Relaxed structures: amorphous Fe73B15Ti12

A learned potential made each cell by melting and quenching, and DFT then relaxed it at 0 K.

A cell of the glass, with its volume free (B14Fe71Ti12), relaxed in r2SCAN:
97
Lattice="10.3573 0 0 0 10.3573 0 0 0 10.3573" pbc="T T T"
Fe 0.203 3.94 0.45
Fe 9.059 2.022 0.727
Fe 7.514 3.883 0.653
Fe 4.232 9.45 0.66
Fe 2.619 1.109 0.832
Fe 7.846 6.502 0.781
Fe 5.371 5.358 0.906
Fe 1.95 8.905 0.993
Fe 3.43 6.792 1.104
Fe 4.783 1.589 1.437
Ti 3.175 3.895 1.357
B 5.607 3.503 1.614
B 1.141 7.192 1.594
Fe 9.977 5.793 1.705
Fe 6.282 9.768 1.651
Fe 9.837 8.418 1.805
Fe 8.463 0.111 2.001
Ti 0.586 0.443 2.223
Fe 5.909 7.303 2.221
B 7.821 8.436 2.177
Fe 7.033 2.101 2.305
B 2.953 10.172 2.459
Fe 1.92 5.628 2.611
Fe 8.822 3.972 2.747
Ti 0.743 3.166 2.856
Fe 6.653 4.837 2.905
Fe 3.758 8.286 2.94
Fe 4.322 5.743 3.301
Fe 8.435 6.84 3.28
Fe 4.909 0.289 3.371
Fe 2.863 1.789 3.359
B 0.239 7.075 3.353
Fe 4.98 3.037 3.455
Fe 1.382 8.811 3.459
Fe 9.213 1.677 3.827
Fe 6.697 8.677 3.94
Fe 9.29 9.253 4.028
B 6.472 6.523 4.155
Fe 7.049 0.674 4.275
Fe 0.274 5.258 4.328
Fe 2.835 4.116 4.454
Fe 0.927 0.785 4.702
B 9.408 3.592 4.74
Fe 7.329 2.993 4.771
Fe 8.114 5.227 4.919
Ti 2.242 6.955 4.907
Ti 3.209 9.923 4.887
Fe 4.826 7.508 5.014
Ti 5.437 4.77 5.396
B 2.616 1.859 5.463
Fe 4.846 1.949 5.544
Fe 9.919 7.441 5.546
Fe 0.855 3.078 5.557
B 7.65 9.491 5.558
Fe 7.429 7.361 5.873
B 1.599 4.953 6.034
Fe 5.555 9.667 6.064
Fe 9.411 0.075 6.162
Fe 1.244 9.238 6.256
Fe 9.916 5.252 6.648
Fe 7.28 1.044 6.689
B 6.586 2.989 6.718
Fe 9.014 2.917 6.781
Fe 3.067 3.354 6.809
Fe 3.358 5.821 6.873
Fe 3.489 8.418 6.943
Fe 7.447 4.939 7.115
Fe 3.359 0.67 7.159
Ti 0.914 1.382 7.423
Ti 5.577 6.879 7.535
Fe 1.507 7.146 7.612
Fe 7.641 9.179 7.597
Fe 5.143 4.026 7.717
Fe 5.321 1.647 7.982
Fe 10.028 8.842 8.097
Ti 1.165 4.19 8.239
B 10.206 6.373 8.369
Fe 8.156 7.013 8.463
Ti 5.313 9.559 8.64
Fe 8.822 0.792 8.665
Fe 7.436 2.884 8.706
B 9.613 2.75 8.94
Ti 2.318 9.805 9.001
Fe 3.047 2.48 9.1
Fe 9.048 4.817 9.135
Fe 3.412 7.579 9.19
Fe 3.858 5.225 9.28
Fe 6.537 5.271 9.261
B 4.327 0.947 9.798
Fe 0.832 1.904 9.924
Fe 5.221 3.143 9.985
Fe 1.598 5.893 10.111
Fe 5.664 7.448 10.095
Fe 10.162 7.422 10.101
Fe 6.673 0.994 10.187
Ti 8.062 8.986 10.192
Fe 0.067 10.06 10.239

A cell of the glass, with its volume free (B16Fe75Ti12), relaxed in r2SCAN:
103
Lattice="10.5536 0 0 0 10.5536 0 0 0 10.5536" pbc="T T T"
Fe 8.723 5.762 0.081
Fe 8.634 8.147 0.069
Fe 8.974 3.26 0.355
Fe 0.593 5.067 0.352
Fe 6.281 6.993 0.509
Fe 4.46 3.932 0.698
Fe 5.116 0.447 0.805
Ti 3.1 2.011 0.831
Fe 2.452 10.209 0.779
B 2.552 4.616 0.923
Ti 2.105 7.281 0.956
Fe 7.282 1.009 1.443
B 0.399 0.034 1.5
Fe 6.814 4.916 1.594
Fe 4.213 6.087 1.57
Fe 10.374 7.022 1.612
B 7.578 3.016 1.808
Fe 0.974 3.296 1.774
Fe 4.375 8.819 1.754
Fe 6.981 9.029 1.779
Fe 9.387 9.316 1.986
Ti 9.448 1.62 2.322
Fe 5.581 2.42 2.434
Fe 8.198 6.971 2.431
Ti 9.411 4.597 2.496
Fe 1.342 9.05 2.558
Fe 1.84 5.332 2.79
Fe 1.419 1.231 2.949
B 8.031 10.406 2.936
Fe 3.739 0.661 2.978
Fe 3.208 3.256 3.004
Fe 5.888 7.289 3.184
Fe 5.915 10.429 3.326
Fe 5.097 4.787 3.406
B 1.063 7.149 3.396
Fe 3.201 7.409 3.47
B 10.129 8.133 3.454
Fe 7.39 3.423 3.823
Fe 10.227 10.327 4.02
Fe 7.669 1.078 4.473
Fe 9.576 2.419 4.544
Fe 9.972 6.288 4.471
Fe 2.543 9.748 4.469
Fe 7.471 5.8 4.56
Ti 8.084 8.891 4.639
Ti 0.969 3.75 4.665
B 9.061 4.398 4.778
Fe 4.87 8.823 4.801
Fe 5.304 1.946 4.868
B 0.674 1.438 5.046
B 4.279 0.184 5.056
Fe 2.813 1.745 5.105
Fe 3.378 4.125 5.247
Fe 1.96 6.13 5.182
Fe 4.636 6.274 5.266
Fe 0.814 8.339 5.252
B 3.125 7.899 5.492
B 6.017 10.429 5.457
Fe 5.798 4.085 5.601
Fe 6.68 7.63 6.108
Fe 9.466 0.495 6.246
Fe 8.129 3.08 6.299
Fe 1.382 0.128 6.39
B 4.389 2.896 6.62
B 4.586 7.815 6.582
Fe 9.797 4.978 6.659
B 0.523 6.707 6.66
Fe 7.145 0.819 6.81
Fe 9.039 7.26 6.753
Fe 0.166 2.521 7.001
Fe 3.313 9.395 7.009
Fe 4.594 0.901 7.093
Ti 6.724 5.541 7.17
Fe 2.486 2.626 7.305
Fe 1.556 4.835 7.341
Fe 2.56 7.061 7.335
Fe 5.892 9.354 7.477
Fe 4.062 4.8 7.577
Fe 0.645 8.775 7.653
Fe 6.176 2.972 7.782
Ti 8.49 9.404 8.139
Fe 10.446 0.292 8.443
B 8.874 5.756 8.358
Fe 4.844 7.392 8.541
Ti 8.585 1.921 8.625
Ti 2.269 0.525 8.783
Fe 7.445 7.159 8.787
Fe 10.188 4.056 8.933
Fe 6.365 0.757 9.111
Fe 4.345 2.419 9.09
Fe 7.737 4.275 9.073
Ti 0.259 6.784 9.1
Fe 2.543 8.389 9.36
Fe 4.309 9.958 9.364
Fe 2.142 3.607 9.539
Fe 5.596 5.085 9.563
Fe 3.141 5.842 9.648
Fe 6.391 9.114 10.017
Fe 0.393 9.277 10.314
Ti 0.431 1.76 10.431
Fe 8.859 0.104 10.544
Fe 6.439 2.787 10.514
B 4.268 7.646 10.509

A cell of the glass, with its volume free (B14Fe71Ti12), relaxed in r2SCAN:
97
Lattice="10.3569 0 0 0 10.3569 0 0 0 10.3569" pbc="T T T"
Fe 3.93 0.178 0.199
Fe 7.915 4.933 0.17
Fe 1.444 3.774 0.443
Fe 7.699 1.764 0.537
B 6.304 3.583 0.474
Fe 1.612 10.106 0.587
Fe 3.597 5.761 0.789
Fe 6.308 9.897 0.828
B 2.778 1.87 0.895
Fe 5.044 7.885 1.099
B 9.864 0.139 1.318
Fe 9.48 3.263 1.308
Ti 0.121 8.083 1.303
B 4.996 4.19 1.472
Fe 7.846 7.502 1.492
Fe 5.124 1.999 1.721
Fe 6.261 5.723 1.71
Fe 0.905 1.713 1.804
Fe 9.496 5.564 2.016
Fe 3.137 3.607 2.18
Fe 1.769 5.87 2.348
Ti 2.929 8.373 2.283
Fe 7.228 3.514 2.381
Fe 8.222 9.71 2.413
Fe 2.8 0.599 2.537
B 6.956 1.109 2.472
Fe 0.652 9.812 2.974
Fe 8.958 1.547 3.06
Fe 0.755 3.645 3.098
Ti 5.034 10.184 3.068
Fe 4.236 6.322 3.17
Fe 6.294 7.985 3.236
Fe 9.232 7.711 3.568
Fe 5.114 4.172 3.667
Fe 7.548 5.853 3.712
Fe 3.448 2.105 4.101
Fe 6.261 2.113 4.207
Fe 8.832 3.754 4.183
Fe 0.192 5.757 4.202
Fe 2.206 7.196 4.438
Fe 0.736 1.546 4.477
Fe 2.569 4.539 4.469
Fe 9.455 9.879 4.609
Fe 7.041 10.196 4.595
B 5.774 6.542 4.725
Fe 4.644 8.314 5.043
Ti 2.387 9.847 5.098
Fe 4.717 0.541 5.454
Fe 7.47 7.826 5.475
Fe 8.783 1.571 5.629
Ti 0.411 3.738 5.847
Ti 6.629 4.608 5.769
Fe 4.083 5.81 5.753
Fe 4.481 3.105 5.872
Fe 8.918 5.826 5.957
Ti 0.015 7.944 5.954
B 8.342 9.677 6.294
Fe 2.277 1.85 6.395
Fe 1.548 5.835 6.388
Fe 6.549 1.878 6.641
B 2.846 4.182 6.619
Fe 2.885 7.812 6.792
Fe 0.071 10.225 6.774
B 4.231 9.367 6.862
Fe 8.5 3.484 6.996
Fe 6.315 9.739 6.964
Ti 5.607 7.182 7.343
Fe 0.188 2.003 7.647
Fe 5.051 4.618 7.629
Fe 4.12 0.949 7.787
B 3.437 3.023 7.788
B 5.158 2.631 7.943
Fe 8.426 8.261 7.862
Fe 10.033 5.357 8.149
Fe 7.583 5.631 8.109
Ti 2.235 9.848 8.148
Ti 8.337 0.756 8.23
Fe 0.922 7.392 8.226
Fe 1.541 3.832 8.31
Ti 3.054 5.726 8.53
Fe 6.866 3.289 8.833
Fe 4.767 9.037 8.922
B 6.823 9.372 8.941
Fe 6.004 1.045 9.206
Fe 2.108 1.709 9.243
Fe 9.244 3.293 9.228
Fe 0.066 9.268 9.231
B 4.585 7.132 9.598
Fe 5.548 5.382 9.795
Fe 6.758 7.488 9.764
Ti 4.181 3.133 9.934
Fe 9.212 6.926 9.871
Fe 10.185 1.257 9.959
Fe 2.715 8.075 10.015
B 9.999 4.876 10.311
Fe 1.196 6.182 10.346
Fe 8.419 9.514 10.306

A cell of the glass, with its volume free (B16Fe75Ti12), relaxed in r2SCAN:
103
Lattice="10.5361 0 0 0 10.5361 0 0 0 10.5361" pbc="T T T"
Fe 7.36 2.26 0.031
Fe 3.305 1.879 0.092
Fe 5.001 5.857 0.069
Fe 8.401 10.206 0.123
Fe 8.921 4.407 0.315
Ti 8.055 6.965 0.271
Fe 9.672 2.093 0.351
Fe 5.545 0.474 0.557
Fe 5.145 3.333 0.552
Ti 4.138 8.382 0.852
B 1.464 5.637 1.263
Fe 1.506 8 1.251
Fe 2.921 4.14 1.429
Fe 6.843 4.547 1.526
Fe 3.041 10.493 1.458
Fe 1.441 1.917 1.681
Fe 9.605 8.927 1.725
Fe 7.016 9.054 1.718
B 6.271 2.144 1.799
Fe 10.242 6.446 1.786
Fe 0.185 4.029 2.05
Fe 6.014 6.935 2.034
B 8.693 5.187 2.242
Fe 3.274 6.554 2.184
Fe 7.592 0.695 2.411
Fe 9.87 0.992 2.413
Fe 4.077 2.162 2.351
Fe 8.403 3.107 2.705
Fe 0.981 9.929 2.692
Fe 4.876 4.882 2.892
Fe 8.389 7.25 2.92
Ti 5.187 10.403 3.069
B 2.021 3.151 3.217
Fe 2.954 8.897 3.342
Fe 1.748 5.305 3.404
Fe 2.439 1.006 3.711
Fe 6.166 2.75 3.727
Fe 7.136 5.562 3.937
Ti 0.346 7.72 3.892
Fe 4.827 7.547 3.972
Fe 0.039 2.614 4.091
Fe 6.95 8.671 4.102
B 2.73 7.05 4.171
Fe 9.194 9.726 4.169
B 0.35 0.586 4.279
Fe 3.732 3.387 4.414
Ti 9.64 5.151 4.488
Fe 7.218 0.749 4.896
Fe 4.508 1.289 4.961
B 3.386 10.139 5.003
Fe 3.86 5.661 5.22
Fe 8.044 3.216 5.271
Fe 1.406 9.69 5.258
Fe 8.412 7.393 5.414
Ti 1.624 4.131 5.532
Fe 5.875 4.475 5.528
Fe 5.333 9.542 5.501
Fe 1.465 6.55 5.714
Fe 3.297 8.183 5.976
Fe 9.875 0.575 6.125
Ti 1.862 1.496 6.113
Fe 5.897 7.061 6.174
B 10.088 6.727 6.281
Fe 5.81 2.355 6.377
Fe 10.036 2.961 6.424
Fe 10.303 8.729 6.494
Fe 7.75 9.446 6.606
Fe 7.991 5.382 6.811
B 6.131 0.416 6.881
Fe 3.697 3.225 6.853
Fe 3.893 0.153 7.118
Fe 7.943 1.561 7.288
B 7.028 3.625 7.317
Fe 2.863 5.579 7.327
Ti 10.431 4.967 7.614
Fe 5.256 4.989 7.703
B 1.774 3.556 7.844
Fe 5.673 9.045 7.781
Fe 1.154 7.329 8.033
Fe 1.551 9.815 7.956
Fe 9.15 7.338 8.116
Fe 0.093 1.699 8.348
Fe 9.447 10.048 8.382
Fe 2.537 1.689 8.491
Fe 6.762 6.89 8.481
Ti 3.986 7.535 8.515
Ti 5.251 2.106 8.749
Fe 8.698 3.357 8.685
B 1.688 5.12 8.82
Fe 6.886 0.172 8.932
B 7.799 8.752 8.876
B 8.605 5.533 8.984
B 8.716 1.28 9.222
Fe 3.579 4.157 9.347
Fe 6.79 4.544 9.48
Fe 3.75 10.157 9.487
B 2.17 8.528 9.781
Fe 10.451 8.339 9.931
Fe 0.046 5.895 10.02
Ti 1.126 3.419 10.128
Fe 6.113 8.674 10.108
Fe 2.503 6.352 10.211
Ti 0.981 0.139 10.431
